Relaxed structures from a DFT study of Co(PF2)(PF3) adsorbed on Al/Co-terminated CoAl(110)

They can include metastable forms and reference structures, such as a clean host or a free molecule. Learned potentials proposed many of the starting structures, and made any amorphous part.

A slab (Al32Co33F5P2), relaxed in rev-vdW-DF2 with the first 32 atoms held:
72
Lattice="9.8332 0 0 -3.2777 9.2708 0 0 0 25" pbc="T T F"
Al 0 0 6
Co 2.458 0 6
Al 4.917 0 6
Co 7.375 0 6
Co -0.819 2.318 6
Al 1.639 2.318 6
Co 4.097 2.318 6
Al 6.555 2.318 6
Al -1.639 4.635 6
Co 0.819 4.635 6
Al 3.278 4.635 6
Co 5.736 4.635 6
Co -2.458 6.953 6
Al 0 6.953 6
Co 2.458 6.953 6
Al 4.917 6.953 6
Co 0.819 1.159 8.007
Al 3.278 1.159 8.007
Co 5.736 1.159 8.007
Al 8.194 1.159 8.007
Al 0 3.477 8.007
Co 2.458 3.477 8.007
Al 4.917 3.477 8.007
Co 7.375 3.477 8.007
Co -0.819 5.794 8.007
Al 1.639 5.794 8.007
Co 4.097 5.794 8.007
Al 6.555 5.794 8.007
Al -1.639 8.112 8.007
Co 0.819 8.112 8.007
Al 3.278 8.112 8.007
Co 5.736 8.112 8.007
Co 2.467 0.003 9.988
Al 4.922 0 10.015
Co 7.384 0.005 10.016
Al 9.831 0 10.028
Al 1.644 2.318 10.016
Co 4.106 2.316 9.994
Al 6.558 2.313 10.036
Co 9.005 2.322 10.008
Al -1.633 4.639 10.03
Co 0.81 4.641 10.003
Al 3.267 4.629 9.991
Co 5.734 4.62 9.987
Al 0.001 6.952 10.038
Co 2.451 6.954 10
Al 4.904 6.969 10.029
Co 7.372 6.951 9.985
Co 0.82 1.17 11.937
Co 2.479 3.5 11.933
Co 4.004 5.753 11.912
Co 5.737 1.141 11.951
Co 7.426 3.531 12.043
Co -0.846 5.786 12.015
Al 6.399 5.796 11.99
Co 0.849 8.134 11.955
Co 5.765 8.139 12.005
Al 3.279 1.186 12.135
Al 0.052 3.455 12.115
Al 4.933 3.454 12.139
Al 3.296 8.103 12.132
Al -1.587 8.168 12.06
Al 8.196 1.191 12.173
Al 1.588 5.798 12.166
Co -2.31 6.638 13.761
P 7.795 4.529 13.918
F -0.706 4.022 14.73
F 6.793 3.951 15.065
F 4.795 6.316 15.318
P 6.181 7.076 15.275
F 5.62 8.544 15.481
F 6.615 6.816 16.772

A slab (Al32Co33F5P2, net moment 2.6 μB), relaxed in rev-vdW-DF2 with the first 32 atoms held:
72
Lattice="9.8332 0 0 -3.2777 9.2708 0 0 0 25" pbc="T T F"
Al 0 0 6
Co 2.458 0 6
Al 4.917 0 6
Co 7.375 0 6
Co -0.819 2.318 6
Al 1.639 2.318 6
Co 4.097 2.318 6
Al 6.555 2.318 6
Al -1.639 4.635 6
Co 0.819 4.635 6
Al 3.278 4.635 6
Co 5.736 4.635 6
Co -2.458 6.953 6
Al 0 6.953 6
Co 2.458 6.953 6
Al 4.917 6.953 6
Co 0.819 1.159 8.007
Al 3.278 1.159 8.007
Co 5.736 1.159 8.007
Al 8.194 1.159 8.007
Al 0 3.477 8.007
Co 2.458 3.477 8.007
Al 4.917 3.477 8.007
Co 7.375 3.477 8.007
Co -0.819 5.794 8.007
Al 1.639 5.794 8.007
Co 4.097 5.794 8.007
Al 6.555 5.794 8.007
Al -1.639 8.112 8.007
Co 0.819 8.112 8.007
Al 3.278 8.112 8.007
Co 5.736 8.112 8.007
Co 2.433 0.023 10.03
Al 4.916 0.002 9.989
Co -0.787 2.306 10.032
Al 1.633 2.305 10.047
Co 4.079 2.328 10.004
Al 6.562 2.309 10.005
Al -1.636 4.637 9.99
Co 0.84 4.617 10.012
Co 5.73 4.65 9.998
Al 3.291 4.651 9.981
Co 2.473 6.95 9.996
Al -0.009 6.956 10.005
Co 7.359 6.955 9.997
Co 4.106 9.257 9.999
Al 6.552 9.267 10.039
Al 4.916 6.951 10.052
Co 5.719 1.098 11.924
Co 7.409 3.51 11.907
Co -0.872 5.766 11.921
Co 0.834 8.166 11.91
Al 5.035 3.399 12.041
Co 2.526 3.522 11.961
Al 1.528 5.88 12.036
Co 5.745 8.117 11.984
Al 8.122 1.194 12.067
Co 4.013 5.679 12.068
Al -1.588 8.052 12.066
Co 0.778 1.1 12.215
Al 3.298 1.171 12.173
Al -0.014 3.512 12.169
Al 6.51 5.784 12.165
Al 3.279 8.067 12.156
P 3.293 4.68 13.803
Co 1.752 2.991 13.947
P 0.504 0.577 14.158
F 8.978 0.112 14.84
F 4.414 4.083 14.83
F 2.574 5.603 14.946
F -1.837 8.836 14.951
F 0.721 1.798 15.314

A slab (Al32Co33F5P2), relaxed in rev-vdW-DF2 with the first 32 atoms held:
72
Lattice="9.8332 0 0 -3.2777 9.2708 0 0 0 25" pbc="T T F"
Al 0 0 6
Co 2.458 0 6
Al 4.917 0 6
Co 7.375 0 6
Co -0.819 2.318 6
Al 1.639 2.318 6
Co 4.097 2.318 6
Al 6.555 2.318 6
Al -1.639 4.635 6
Co 0.819 4.635 6
Al 3.278 4.635 6
Co 5.736 4.635 6
Co -2.458 6.953 6
Al 0 6.953 6
Co 2.458 6.953 6
Al 4.917 6.953 6
Co 0.819 1.159 8.007
Al 3.278 1.159 8.007
Co 5.736 1.159 8.007
Al 8.194 1.159 8.007
Al 0 3.477 8.007
Co 2.458 3.477 8.007
Al 4.917 3.477 8.007
Co 7.375 3.477 8.007
Co -0.819 5.794 8.007
Al 1.639 5.794 8.007
Co 4.097 5.794 8.007
Al 6.555 5.794 8.007
Al -1.639 8.112 8.007
Co 0.819 8.112 8.007
Al 3.278 8.112 8.007
Co 5.736 8.112 8.007
Al 4.939 6.985 9.94
Co 7.371 0.003 9.996
Al 1.629 2.303 10.012
Co 4.081 2.333 10.026
Al 6.549 2.321 10.008
Co 9.012 2.311 9.996
Co 0.839 4.625 10.024
Co 5.726 4.645 10.012
Al 8.19 4.633 10.021
Al 0.005 6.948 10.007
Co 2.47 6.948 10.009
Co -2.454 6.95 9.997
Co -0.826 9.266 9.996
Al 1.637 9.266 10.021
Al 6.552 9.266 10.029
Al 3.275 4.631 10.059
Co 0.815 1.153 11.944
Co 5.744 1.175 11.93
Co 7.363 3.445 11.937
Co -0.805 5.808 11.931
Co 4.187 5.928 11.89
Co 0.794 8.085 11.937
Co 5.696 8.057 11.927
Al 3.306 1.109 12.105
Al 8.195 1.126 12.144
Co 2.375 3.364 12.081
Al -0.055 3.488 12.108
Al -1.672 8.1 12.146
Al 4.923 3.489 12.195
Al 1.658 5.801 12.184
Al 6.593 5.762 12.179
Al 3.233 8.139 12.179
Co 3.551 4.936 13.76
P 2.362 3.327 14.18
F 2.895 2.062 15.018
F 1.002 3.463 15.027
P 4.131 5.581 15.615
F 5.646 5.973 15.848
F 3.472 6.898 16.188
F 3.953 4.676 16.895

A slab (Al32Co33F5P2), relaxed in rev-vdW-DF2 with the first 32 atoms held:
72
Lattice="9.8332 0 0 -3.2777 9.2708 0 0 0 25" pbc="T T F"
Al 0 0 6
Co 2.458 0 6
Al 4.917 0 6
Co 7.375 0 6
Co -0.819 2.318 6
Al 1.639 2.318 6
Co 4.097 2.318 6
Al 6.555 2.318 6
Al -1.639 4.635 6
Co 0.819 4.635 6
Al 3.278 4.635 6
Co 5.736 4.635 6
Co -2.458 6.953 6
Al 0 6.953 6
Co 2.458 6.953 6
Al 4.917 6.953 6
Co 0.819 1.159 8.007
Al 3.278 1.159 8.007
Co 5.736 1.159 8.007
Al 8.194 1.159 8.007
Al 0 3.477 8.007
Co 2.458 3.477 8.007
Al 4.917 3.477 8.007
Co 7.375 3.477 8.007
Co -0.819 5.794 8.007
Al 1.639 5.794 8.007
Co 4.097 5.794 8.007
Al 6.555 5.794 8.007
Al -1.639 8.112 8.007
Co 0.819 8.112 8.007
Al 3.278 8.112 8.007
Co 5.736 8.112 8.007
Al 6.577 2.348 9.943
Co 7.368 0.009 10.006
Co -0.815 2.315 9.996
Al 1.644 2.313 10.008
Co 4.109 2.31 10.014
Co 0.814 4.632 9.995
Al 3.278 4.632 10.021
Co 5.733 4.638 9.997
Al 8.192 4.631 10.029
Al -0.01 6.939 10.012
Co 7.372 6.946 9.996
Co 2.442 6.968 10.022
Al 4.91 6.955 10.007
Co -0.799 9.262 10.027
Al 6.551 9.268 10.02
Al 1.636 9.267 10.059
Co 0.828 1.171 11.928
Co 5.835 1.28 11.894
Co 7.339 3.422 11.927
Co 2.432 3.46 11.935
Co -0.823 5.788 11.943
Co 4.105 5.812 11.932
Co 5.718 8.079 11.938
Al -0.03 3.467 12.143
Al 1.669 5.749 12.111
Al 6.555 5.76 12.146
Co 0.746 7.995 12.081
Al -1.696 8.122 12.102
Al 8.233 1.127 12.179
Al 3.278 1.175 12.198
Al 4.876 3.498 12.179
Al 3.274 8.135 12.175
Co 5.041 0.41 13.77
P 0.682 7.992 14.175
F 1.29 6.782 15.044
F -0.703 8.04 14.993
P 5.177 1.225 15.64
F 5.654 2.724 15.811
F 3.883 1.318 16.539
F 6.141 0.569 16.704

A slab (Al32Co33F5P2), relaxed in rev-vdW-DF2 with the first 32 atoms held:
72
Lattice="9.8332 0 0 -3.2777 9.2708 0 0 0 25" pbc="T T F"
Al 0 0 6
Co 2.458 0 6
Al 4.917 0 6
Co 7.375 0 6
Co -0.819 2.318 6
Al 1.639 2.318 6
Co 4.097 2.318 6
Al 6.555 2.318 6
Al -1.639 4.635 6
Co 0.819 4.635 6
Al 3.278 4.635 6
Co 5.736 4.635 6
Co -2.458 6.953 6
Al 0 6.953 6
Co 2.458 6.953 6
Al 4.917 6.953 6
Co 0.819 1.159 8.007
Al 3.278 1.159 8.007
Co 5.736 1.159 8.007
Al 8.194 1.159 8.007
Al 0 3.477 8.007
Co 2.458 3.477 8.007
Al 4.917 3.477 8.007
Co 7.375 3.477 8.007
Co -0.819 5.794 8.007
Al 1.639 5.794 8.007
Co 4.097 5.794 8.007
Al 6.555 5.794 8.007
Al -1.639 8.112 8.007
Co 0.819 8.112 8.007
Al 3.278 8.112 8.007
Co 5.736 8.112 8.007
Al 4.93 0.005 10.01
Co 7.387 0.005 10.01
Co -0.819 2.323 10.035
Al 1.643 2.313 10.017
Co 4.099 2.33 10.005
Al 6.564 2.313 10.031
Al -1.638 4.632 10.027
Al 3.265 4.629 10.004
Co 5.732 4.615 9.985
Co -2.447 6.946 9.981
Al 0.009 6.955 10.015
Co 2.461 6.958 9.99
Al 4.909 6.971 10.016
Co -0.807 9.265 9.983
Al 6.549 9.254 10.01
Co 0.801 4.634 10.057
Co 0.825 1.092 11.892
Co 4.03 5.776 11.912
Al 6.414 5.786 11.948
Co 0.873 8.117 11.941
Co 5.766 1.143 11.95
Co 2.548 3.405 11.954
Co -0.834 5.771 12.034
Co 5.777 8.118 12.009
Al 3.322 1.126 12.098
Al 4.954 3.449 12.135
Co 7.432 3.51 12.065
Al 1.621 5.823 12.092
Al -1.561 8.134 12.059
Al 3.314 8.116 12.127
Al 8.209 1.155 12.17
Al 0.042 3.436 12.168
F 1.222 3.603 13.531
P 8.013 4.772 13.717
Co 7.359 6.767 13.766
F -1.208 4.085 15.054
F 4.707 5.919 15.204
P 5.92 6.938 15.23
F 5.077 8.26 15.451
F 6.343 6.721 16.738

A slab (Al32Co33F5P2, net moment 0.4 μB), relaxed in rev-vdW-DF2 with the first 32 atoms held:
72
Lattice="9.8332 0 0 -3.2777 9.2708 0 0 0 25" pbc="T T F"
Al 0 0 6
Co 2.458 0 6
Al 4.917 0 6
Co 7.375 0 6
Co -0.819 2.318 6
Al 1.639 2.318 6
Co 4.097 2.318 6
Al 6.555 2.318 6
Al -1.639 4.635 6
Co 0.819 4.635 6
Al 3.278 4.635 6
Co 5.736 4.635 6
Co -2.458 6.953 6
Al 0 6.953 6
Co 2.458 6.953 6
Al 4.917 6.953 6
Co 0.819 1.159 8.007
Al 3.278 1.159 8.007
Co 5.736 1.159 8.007
Al 8.194 1.159 8.007
Al 0 3.477 8.007
Co 2.458 3.477 8.007
Al 4.917 3.477 8.007
Co 7.375 3.477 8.007
Co -0.819 5.794 8.007
Al 1.639 5.794 8.007
Co 4.097 5.794 8.007
Al 6.555 5.794 8.007
Al -1.639 8.112 8.007
Co 0.819 8.112 8.007
Al 3.278 8.112 8.007
Co 5.736 8.112 8.007
Al 0.005 0.002 10.039
Co 2.465 0.002 9.989
Al 4.922 0.001 10.006
Al 1.651 2.322 10.011
Co 4.106 2.317 9.99
Al 6.557 2.31 10.025
Co 9.01 2.32 10.001
Al -1.633 4.637 10.023
Co 0.805 4.649 10.006
Al 3.268 4.631 9.991
Co 5.735 4.615 9.98
Al 0.003 6.953 10.034
Co 2.451 6.954 9.996
Al 4.899 6.959 10.039
Co 7.358 6.966 10.01
Co 4.126 9.259 10.034
Co 5.734 1.137 11.934
Co 0.846 1.182 11.932
Co 2.489 3.506 11.932
Co 4.007 5.736 11.925
Co 0.859 8.139 11.946
Co 7.442 3.513 12.035
Co -0.855 5.783 12.025
Al 6.401 5.758 11.953
Al 3.292 1.193 12.142
Al 8.186 1.204 12.102
Al 0.069 3.461 12.099
Al 3.277 8.091 12.107
Al -1.554 8.156 12.052
Al 4.939 3.444 12.155
Al 1.591 5.799 12.167
Co 5.772 8.149 12.206
Co -2.343 6.644 13.713
P 7.868 4.537 13.87
P 5.694 8.353 14.245
F -0.664 3.998 14.712
F 9.711 0.259 15.006
F 4.286 8.531 14.97
F 6.84 4.128 15.068
F 6.17 7.182 15.322
